Relaxed structures from a DFT study of the hcp Ru(0001) / 7 Cl atoms per nm² / hcp Ru(0001) junction

They can include metastable forms and reference structures, such as a clean host or a free molecule. Learned potentials proposed many of the starting structures, and made any amorphous part.

One of the parted halves (Cl3Ru48), relaxed in r2SCAN with the first 18 atoms held:
51
Lattice="8.1127 0 0 -4.0563 7.0258 0 0 0 35" pbc="T T F"
Ru 0 0.001 25.725
Ru 2.704 0.001 25.725
Ru 5.408 0.001 25.725
Ru -1.352 2.343 25.725
Ru 1.352 2.343 25.725
Ru 4.056 2.343 25.725
Ru -2.704 4.685 25.725
Ru 0 4.685 25.725
Ru 2.704 4.685 25.725
Ru 1.352 0.782 27.856
Ru 4.056 0.782 27.856
Ru 6.76 0.782 27.856
Ru 0 3.124 27.856
Ru 2.704 3.124 27.856
Ru 5.408 3.124 27.856
Ru -1.352 5.466 27.856
Ru 1.352 5.466 27.856
Ru 4.056 5.466 27.856
Cl 2.809 1.552 15.437
Cl 7.222 1.328 16.914
Cl 0.647 5.513 16.93
Ru 2.826 0.049 17.424
Ru 1.407 2.165 17.384
Ru 3.976 2.332 17.441
Ru 6.78 0.805 19.339
Ru 2.681 3.194 19.333
Ru 1.336 5.458 19.347
Ru 1.316 0.721 19.365
Ru 4.132 0.774 19.379
Ru -0.02 3.126 19.39
Ru 5.423 3.166 19.364
Ru -1.358 5.42 19.381
Ru 4.067 5.458 19.386
Ru 6.756 2.331 21.448
Ru 0.013 4.686 21.446
Ru 2.702 4.691 21.437
Ru 5.395 4.693 21.444
Ru 1.368 7.022 21.426
Ru 4.05 7.023 21.442
Ru 2.712 0.006 21.466
Ru 1.358 2.335 21.467
Ru 4.046 2.347 21.453
Ru 1.351 0.779 23.607
Ru 4.064 0.781 23.604
Ru 6.758 0.782 23.609
Ru -0.004 3.125 23.582
Ru 2.701 3.131 23.605
Ru 5.41 3.125 23.577
Ru -1.348 5.464 23.58
Ru 1.353 5.47 23.609
Ru 4.053 5.468 23.616
